Relaxed structures from a DFT study of chd adsorbed on Ru(0001)

They can include metastable forms and reference structures, such as a clean host or a free molecule. Learned potentials proposed many of the starting structures, and made any amorphous part.

A slab (C6H8Ru64), relaxed in rev-vdW-DF2 with the first 32 atoms held:
78
Lattice="10.8425 0 0 -5.4212 9.3898 0 0 0 22.5" pbc="T T F"
Ru 0 1.565 6
Ru 2.711 1.565 6
Ru 5.421 1.565 6
Ru 8.132 1.565 6
Ru -1.355 3.912 6
Ru 1.355 3.912 6
Ru 4.066 3.912 6
Ru 6.777 3.912 6
Ru -2.711 6.26 6
Ru 0 6.26 6
Ru 2.711 6.26 6
Ru 5.421 6.26 6
Ru -4.066 8.607 6
Ru -1.355 8.607 6
Ru 1.355 8.607 6
Ru 4.066 8.607 6
Ru 1.355 0.783 8.138
Ru 4.066 0.783 8.138
Ru 6.777 0.783 8.138
Ru 9.487 0.783 8.138
Ru 0 3.13 8.138
Ru 2.711 3.13 8.138
Ru 5.421 3.13 8.138
Ru 8.132 3.13 8.138
Ru -1.355 5.477 8.138
Ru 1.355 5.477 8.138
Ru 4.066 5.477 8.138
Ru 6.777 5.477 8.138
Ru -2.711 7.825 8.138
Ru 0 7.825 8.138
Ru 2.711 7.825 8.138
Ru 5.421 7.825 8.138
Ru 0.004 1.56 10.259
Ru 2.71 1.564 10.267
Ru 5.43 1.559 10.279
Ru 8.133 1.564 10.282
Ru -1.345 3.908 10.275
Ru 1.363 3.905 10.263
Ru 4.072 3.909 10.279
Ru 6.779 3.896 10.281
Ru -2.704 6.257 10.26
Ru 0.007 6.263 10.266
Ru 2.72 6.259 10.264
Ru 5.426 6.263 10.269
Ru -4.056 8.602 10.252
Ru -1.347 8.598 10.256
Ru 1.362 8.601 10.277
Ru 4.065 8.6 10.252
Ru 4.076 0.786 12.337
Ru 6.79 0.774 12.335
Ru 9.46 0.797 12.326
Ru 5.418 3.124 12.336
Ru 8.143 3.123 12.334
Ru -0.012 3.155 12.324
Ru 2.725 3.164 12.323
Ru 6.788 5.435 12.319
Ru -1.332 5.466 12.325
Ru 1.359 5.477 12.334
Ru 4.058 5.467 12.331
Ru 0.02 7.811 12.33
Ru 2.692 7.816 12.334
Ru 1.363 0.812 12.379
Ru -2.719 7.76 12.366
Ru 5.45 7.815 12.365
H 3.761 0.685 14.339
C -3.352 7.505 14.448
C 6.068 7.954 14.447
C -4.962 9.387 14.476
C 1.559 0.915 14.556
H 10.294 0.382 14.696
H -3.276 6.435 14.712
H 1.286 1.933 14.855
H 5.316 7.35 14.973
C 2.909 0.441 15.059
H -1.43 7.974 15.373
C -2.468 8.339 15.381
H 3.203 1.042 15.939
H -2.852 8.202 16.413

A slab (C6H8Ru64), relaxed in rev-vdW-DF2 with the first 32 atoms held:
78
Lattice="10.8425 0 0 -5.4212 9.3898 0 0 0 22.5" pbc="T T F"
Ru 0 1.565 6
Ru 2.711 1.565 6
Ru 5.421 1.565 6
Ru 8.132 1.565 6
Ru -1.355 3.912 6
Ru 1.355 3.912 6
Ru 4.066 3.912 6
Ru 6.777 3.912 6
Ru -2.711 6.26 6
Ru 0 6.26 6
Ru 2.711 6.26 6
Ru 5.421 6.26 6
Ru -4.066 8.607 6
Ru -1.355 8.607 6
Ru 1.355 8.607 6
Ru 4.066 8.607 6
Ru 1.355 0.783 8.138
Ru 4.066 0.783 8.138
Ru 6.777 0.783 8.138
Ru 9.487 0.783 8.138
Ru 0 3.13 8.138
Ru 2.711 3.13 8.138
Ru 5.421 3.13 8.138
Ru 8.132 3.13 8.138
Ru -1.355 5.477 8.138
Ru 1.355 5.477 8.138
Ru 4.066 5.477 8.138
Ru 6.777 5.477 8.138
Ru -2.711 7.825 8.138
Ru 0 7.825 8.138
Ru 2.711 7.825 8.138
Ru 5.421 7.825 8.138
Ru 8.142 1.55 10.261
Ru 0.008 1.562 10.262
Ru 2.728 1.562 10.258
Ru 5.429 1.561 10.268
Ru -1.343 3.908 10.275
Ru 1.366 3.904 10.277
Ru 4.08 3.912 10.257
Ru 6.775 3.914 10.272
Ru -2.709 6.25 10.273
Ru 0.009 6.25 10.277
Ru 2.711 6.259 10.272
Ru 5.424 6.251 10.252
Ru -4.055 8.599 10.258
Ru -1.35 8.601 10.275
Ru 1.368 8.601 10.28
Ru 4.078 8.607 10.271
Ru 4.046 0.75 12.324
Ru 6.773 0.746 12.321
Ru 1.36 0.785 12.328
Ru 9.51 0.759 12.323
Ru 0.036 3.121 12.327
Ru 2.695 3.116 12.32
Ru 8.171 3.12 12.334
Ru -1.326 5.493 12.326
Ru 1.358 5.465 12.333
Ru 4.061 5.5 12.347
Ru -2.692 7.838 12.324
Ru 0.003 7.819 12.331
Ru 2.723 7.823 12.326
Ru 5.426 7.869 12.312
Ru 5.458 3.074 12.443
Ru 6.787 5.502 12.406
H 8.511 3.002 14.169
C 5.386 4.967 14.351
C 6.262 2.651 14.53
C 5.146 3.546 14.529
H 4.507 5.644 14.484
C 6.701 5.519 14.578
H 6.055 1.625 14.853
H 4.159 3.219 14.866
C 7.634 3.175 14.908
H 6.721 6.574 14.874
H -2.16 5.033 15.298
C 7.655 4.636 15.356
H 8.035 2.523 15.706
H 7.358 4.672 16.424

A slab (C6H8Ru64), relaxed in rev-vdW-DF2 with the first 32 atoms held:
78
Lattice="10.8425 0 0 -5.4212 9.3898 0 0 0 22.5" pbc="T T F"
Ru 0 1.565 6
Ru 2.711 1.565 6
Ru 5.421 1.565 6
Ru 8.132 1.565 6
Ru -1.355 3.912 6
Ru 1.355 3.912 6
Ru 4.066 3.912 6
Ru 6.777 3.912 6
Ru -2.711 6.26 6
Ru 0 6.26 6
Ru 2.711 6.26 6
Ru 5.421 6.26 6
Ru -4.066 8.607 6
Ru -1.355 8.607 6
Ru 1.355 8.607 6
Ru 4.066 8.607 6
Ru 1.355 0.783 8.138
Ru 4.066 0.783 8.138
Ru 6.777 0.783 8.138
Ru 9.487 0.783 8.138
Ru 0 3.13 8.138
Ru 2.711 3.13 8.138
Ru 5.421 3.13 8.138
Ru 8.132 3.13 8.138
Ru -1.355 5.477 8.138
Ru 1.355 5.477 8.138
Ru 4.066 5.477 8.138
Ru 6.777 5.477 8.138
Ru -2.711 7.825 8.138
Ru 0 7.825 8.138
Ru 2.711 7.825 8.138
Ru 5.421 7.825 8.138
Ru 1.357 3.906 10.239
Ru 0.011 1.565 10.263
Ru 2.715 1.569 10.267
Ru 5.433 1.564 10.275
Ru 8.14 1.56 10.264
Ru -1.342 3.906 10.272
Ru 4.072 3.899 10.256
Ru 6.783 3.907 10.271
Ru -2.695 6.255 10.271
Ru -0.002 6.267 10.27
Ru 2.735 6.252 10.275
Ru 5.421 6.255 10.268
Ru -4.059 8.607 10.275
Ru -1.343 8.607 10.275
Ru 1.369 8.602 10.274
Ru 4.07 8.6 10.266
Ru 4.068 0.749 12.32
Ru 1.349 0.754 12.323
Ru 6.784 0.776 12.333
Ru 9.488 0.78 12.329
Ru -0.014 3.113 12.321
Ru 8.145 3.13 12.324
Ru -1.366 5.473 12.325
Ru 1.339 5.483 12.328
Ru 6.83 5.504 12.311
Ru -2.702 7.827 12.328
Ru 0.004 7.844 12.326
Ru 2.72 7.85 12.327
Ru 5.44 7.842 12.325
Ru 2.681 3.098 12.445
Ru 5.472 3.131 12.35
Ru 4.117 5.489 12.425
H 1.08 5.694 14.175
C 4.424 4.141 14.339
C 3.35 3.164 14.507
C 1.993 3.611 14.542
H 5.464 3.767 14.488
C 4.172 5.538 14.6
H 3.614 2.167 14.871
H 1.254 2.881 14.885
C 1.691 5.05 14.917
H 5.042 6.134 14.897
H 2.687 6.936 15.311
C 2.909 5.857 15.369
H 0.926 5.037 15.715
H 3.097 5.628 16.438
